Relaxed crystal structures

CaB2TeO6 (P-31c), relaxed in r2SCAN:
{"group": "P-31c", "cell": {"a": 4.958, "c": 11.13}, "sites": [["Ca", "2c", "1/3", "2/3", 0.25], ["B", "4f", "1/3", "2/3", 0.6133], ["Te", "2b", 0, 0, 0], ["O", "12i", 0.0617, 0.383, 0.6164]]}

CaB2TeO6 (P1), relaxed in r2SCAN:
{"group": "P1", "cell": {"a": 6.512, "b": 6.741, "c": 7.46, "alpha": 104.13, "beta": 99.72, "gamma": 121.31}, "sites": [["Ca", "1a", 0.667, 0.333, 0], ["Ca", "1a", 0.2068, 0.7244, 0.4798], ["B", "1a", 0.3222, 0.6627, 0.0331], ["B", "1a", 0.1334, 0.1939, -0.0319], ["B", "1a", 0.7019, 0.8614, -0.0743], ["B", "1a", 0.0091, 0.7555, 0.8925], ["Te", "1a", 0.7652, 0.9273, 0.4473], ["Te", "1a", 0.6225, 0.3672, 0.48], ["O", "1a", 0.2063, 0.0342, -0.0372], ["O", "1a", 0.8871, 0.1134, -0.0435], ["O", "1a", 0.7691, 0.7002, -0.0815], ["O", "1a", 0.3104, 0.4279, -0.0165], ["O", "1a", 0.478, 0.8166, -0.0615], ["O", "1a", 0.0779, 0.6255, -0.0119], ["O", "1a", 0.4409, 0.7949, 0.2559], ["O", "1a", 0.9558, 0.651, 0.6758], ["O", "1a", 0.8436, 0.7156, 0.3168], ["O", "1a", 0.5711, 0.7316, 0.5738], ["O", "1a", 0.5516, 0.1626, 0.6284], ["O", "1a", 0.8074, 0.3055, 0.332]]}

CaB2TeO6 (Pna21), relaxed in r2SCAN:
{"group": "Pna2_1", "cell": {"a": 14.651, "b": 7.54, "c": 4.454}, "sites": [["Ca", "4a", 0.9025, 0.3789, 0], ["B", "4a", 0.7478, 0.725, 0.0761], ["B", "4a", 0.7736, 0.074, 0.0713], ["Te", "4a", 0.9477, 0.822, 0.0611], ["O", "4a", 0.7396, 0.9147, 0.168], ["O", "4a", 0.6957, 0.6132, 0.2845], ["O", "4a", 0.7125, 0.7094, 0.772], ["O", "4a", 0.8436, 0.6634, 0.0941], ["O", "4a", 0.0253, 0.6294, -0.0088], ["O", "4a", 0.977, 0.8303, 0.4683]]}

CaB2TeO6 (P21/c), relaxed in r2SCAN:
{"group": "P2_1/n", "cell": {"a": 4.482, "b": 14.525, "c": 7.556, "beta": 87.23}, "sites": [["Ca", "4e", 0.2408, 0.9023, 0.3874], ["B", "4e", 0.3248, 0.7475, 0.7345], ["B", "4e", 0.3248, 0.7742, 0.0846], ["Te", "4e", 0.2812, 0.9513, 0.823], ["O", "4e", 0.4139, 0.7389, 0.923], ["O", "4e", 0.5394, 0.6929, 0.6256], ["O", "4e", 0.021, 0.7133, 0.7174], ["O", "4e", 0.3482, 0.8437, 0.6718], ["O", "4e", 0.2312, 0.0244, 0.6231], ["O", "4e", 0.6808, 0.9839, 0.8334]]}

CaB2TeO6 (P21/c), relaxed in r2SCAN:
{"group": "P2_1/n", "cell": {"a": 4.456, "b": 7.426, "c": 14.95, "beta": 89.45}, "sites": [["Ca", "4e", 0.2694, 0.3751, 0.9131], ["B", "4e", 0.415, 0.6862, 0.7489], ["B", "4e", 0.589, 0.0305, 0.7692], ["Te", "4e", 0.295, 0.8331, 0.9381], ["O", "4e", 0.4948, 0.8755, 0.7271], ["O", "4e", 0.6172, 0.5554, 0.7108], ["O", "4e", 0.1157, 0.6617, 0.7071], ["O", "4e", 0.3997, 0.6546, 0.8466], ["O", "4e", 0.2237, 0.6418, 0.0182], ["O", "4e", 0.6909, 0.857, 0.9779]]}

CaB2TeO6 (Cc), relaxed in r2SCAN:
{"group": "Cc", "cell": {"a": 4.752, "b": 8.216, "c": 11.896, "beta": 86.63}, "sites": [["Ca", "4a", 0.5, 0.1765, 0.25], ["B", "4a", 0.5311, 0.1689, 0.6184], ["B", "4a", 0.5574, 0.1594, 0.8775], ["Te", "4a", 0.0371, 0.0058, 0.5025], ["O", "4a", 0.2469, 0.1523, 0.6194], ["O", "4a", 0.7016, 0.0425, 0.645], ["O", "4a", 0.1681, 0.8166, 0.5861], ["O", "4a", 0.8395, 0.8345, 0.405], ["O", "4a", 0.4064, 0.9818, 0.4086], ["O", "4a", 0.9597, 0.2182, 0.3173]]}

CaB2TeO6 (P-1), relaxed in r2SCAN:
{"group": "P-1", "cell": {"a": 4.441, "b": 7.807, "c": 14.745, "alpha": 89.92, "beta": 98.44, "gamma": 89.87}, "sites": [["Ca", "2i", -0.0267, 0.7506, 0.0001], ["Ca", "1b", 0, 0, 0.5], ["Ca", "1h", 0.5, 0.5, 0.5], ["B", "2i", 0.4152, 0.8334, 0.3539], ["B", "2i", 0.9362, 0.3347, 0.3541], ["B", "2i", 0.4455, 0.1684, 0.3888], ["B", "2i", 0.9396, 0.6692, 0.3861], ["Te", "2i", 0.4813, 0.966, 0.1647], ["Te", "2i", 0.676, 0.4661, 0.1635], ["O", "2i", 0.5552, 0.7835, 0.0915], ["O", "2i", 0.0998, 0.0073, 0.0995], ["O", "2i", 0.5341, 0.2817, 0.0914], ["O", "2i", -0.0066, 0.5068, 0.0982], ["O", "2i", 0.3274, 0.8218, 0.2592], ["O", "2i", 0.9268, 0.327, 0.2592], ["O", "2i", 0.342, 0.0041, 0.3942], ["O", "2i", 0.2471, 0.7014, 0.4007], ["O", "2i", 0.7469, 0.8056, 0.3876], ["O", "2i", 0.8366, 0.5039, 0.3901], ["O", "2i", 0.749, 0.1983, 0.3916], ["O", "2i", 0.2534, 0.3021, 0.4009]]}

SrB2TeO6 (P21/c), no spin, relaxed in r2SCAN:
{"group": "P2_1/n", "cell": {"a": 4.506, "b": 15.374, "c": 7.607, "beta": 88.25}, "sites": [["Sr", "4e", 0.2479, 0.9036, 0.3754], ["B", "4e", 0.3318, 0.7503, 0.727], ["B", "4e", 0.3285, 0.7687, 0.0751], ["Te", "4e", 0.2945, 0.9409, 0.8363], ["O", "4e", 0.4147, 0.7359, 0.9144], ["O", "4e", 0.544, 0.7015, 0.6147], ["O", "4e", 0.029, 0.7186, 0.7052], ["O", "4e", 0.359, 0.8428, 0.6763], ["O", "4e", 0.2358, 0.0153, 0.6456], ["O", "4e", 0.6919, 0.9724, 0.8524]]}

SrB2TeO6 (P-1), no spin, relaxed in r2SCAN:
{"group": "P-1", "cell": {"a": 4.521, "b": 7.966, "c": 15.197, "alpha": 90.08, "beta": 98.06, "gamma": 89.79}, "sites": [["Sr", "2i", -0.0156, 0.7507, 0.0002], ["Sr", "1b", 0, 0, 0.5], ["Sr", "1h", 0.5, 0.5, 0.5], ["B", "2i", 0.4145, 0.8347, 0.3505], ["B", "2i", 0.9322, 0.3357, 0.3504], ["B", "2i", 0.4423, 0.1706, 0.3829], ["B", "2i", 0.9386, 0.6715, 0.381], ["Te", "2i", 0.4777, 0.9627, 0.167], ["Te", "2i", 0.6759, 0.4623, 0.1657], ["O", "2i", 0.5498, 0.786, 0.0942], ["O", "2i", 0.103, 0.0074, 0.1065], ["O", "2i", 0.539, 0.2839, 0.0939], ["O", "2i", -0.0073, 0.5067, 0.105], ["O", "2i", 0.3309, 0.821, 0.2587], ["O", "2i", 0.9144, 0.3247, 0.2582], ["O", "2i", 0.3557, 0.0066, 0.388], ["O", "2i", 0.2376, 0.7125, 0.3971], ["O", "2i", 0.7374, 0.7997, 0.3834], ["O", "2i", 0.8517, 0.5068, 0.385], ["O", "2i", 0.7389, 0.2099, 0.3894], ["O", "2i", 0.2418, 0.2967, 0.3941]]}

CaB2TeO6 (P1), relaxed in r2SCAN:
{"group": "P1", "cell": {"a": 4.441, "b": 4.42, "c": 7.679, "alpha": 107.25, "beta": 89.4, "gamma": 119.99}, "sites": [["Ca", "1a", 0, 0, 0], ["B", "1a", 0.3985, 0.8428, 0.3037], ["B", "1a", 0.7037, 0.4728, 0.2407], ["Te", "1a", 0.2601, 0.627, 0.6426], ["O", "1a", 0.4306, 0.1585, 0.2598], ["O", "1a", 0.0316, 0.5203, 0.2283], ["O", "1a", 0.631, 0.7194, 0.2034], ["O", "1a", 0.4876, 0.9456, 0.4997], ["O", "1a", 0.9051, 0.7376, 0.6818], ["O", "1a", 0.4988, 0.964, 0.8815]]}

CaB2TeO6 (P32), relaxed in r2SCAN:
{"group": "P3_2", "cell": {"a": 6.411, "c": 19.973}, "sites": [["Ca", "3a", 0.0275, 0.2023, 0], ["Ca", "3a", 0.3834, 0.2994, 0.1703], ["B", "3a", 0.1128, 0.787, 0.9974], ["B", "3a", 0.2676, 0.5665, 0.2977], ["B", "3a", 0.4839, 0.1565, 0.6708], ["B", "3a", 0.5193, 0.0722, 0.032], ["Te", "3a", 0.0205, 0.6205, 0.1709], ["Te", "3a", 0.029, 0.7617, 0.8291], ["O", "3a", 0.0119, 0.1828, 0.1152], ["O", "3a", 0.0495, 0.5418, 0.3293], ["O", "3a", 0.0551, 0.652, 0.6541], ["O", "3a", 0.0929, 0.1974, 0.8856], ["O", "3a", 0.1787, 0.6249, 0.9802], ["O", "3a", 0.2394, 0.5424, 0.2233], ["O", "3a", 0.2628, 0.1423, 0.6602], ["O", "3a", 0.2736, 0.0171, 0.0163], ["O", "3a", 0.3214, 0.0117, 0.7957], ["O", "3a", 0.4978, 0.4955, 0.439], ["O", "3a", 0.6238, 0.3736, 0.8792], ["O", "3a", 0.6326, 0.3046, 0.3602]]}

CaB2SeO6 (P32), no spin, relaxed in r2SCAN:
{"group": "P3_2", "cell": {"a": 6.347, "c": 20.504}, "sites": [["Ca", "3a", 0.0426, 0.2236, 0], ["Ca", "3a", 0.3934, 0.2921, 0.1668], ["B", "3a", 0.132, 0.8121, 0.9957], ["B", "3a", 0.2688, 0.5471, 0.2993], ["B", "3a", 0.4604, 0.1524, 0.6707], ["B", "3a", 0.54, 0.0963, 0.0311], ["Se", "3a", 0.0479, 0.6147, 0.1835], ["Se", "3a", 0.0349, 0.763, 0.8157], ["O", "3a", 0.0006, 0.1506, 0.1124], ["O", "3a", 0.0519, 0.527, 0.3296], ["O", "3a", 0.0352, 0.6516, 0.6555], ["O", "3a", 0.1111, 0.2498, 0.8864], ["O", "3a", 0.1968, 0.6486, 0.9777], ["O", "3a", 0.2285, 0.5089, 0.2265], ["O", "3a", 0.2375, 0.1345, 0.6584], ["O", "3a", 0.2933, 0.0416, 0.0163], ["O", "3a", 0.3125, -0.0404, 0.7893], ["O", "3a", 0.507, 0.4729, 0.4372], ["O", "3a", 0.5759, 0.3501, 0.8803], ["O", "3a", 0.632, 0.2795, 0.3585]]}

CaB2SeO6 (P21/c), no spin, relaxed in r2SCAN:
{"group": "P2_1/n", "cell": {"a": 4.472, "b": 14.225, "c": 7.495, "beta": 87.7}, "sites": [["Ca", "4e", 0.2326, 0.9029, 0.3825], ["B", "4e", 0.3228, 0.7476, 0.7343], ["B", "4e", 0.3213, 0.7746, 0.0832], ["Se", "4e", 0.3134, 0.9501, 0.8068], ["O", "4e", 0.4138, 0.7382, 0.9218], ["O", "4e", 0.5351, 0.6926, 0.6226], ["O", "4e", 0.0179, 0.7135, 0.7179], ["O", "4e", 0.3487, 0.8464, 0.6695], ["O", "4e", 0.2378, 0.0205, 0.6296], ["O", "4e", 0.6712, 0.9768, 0.8283]]}
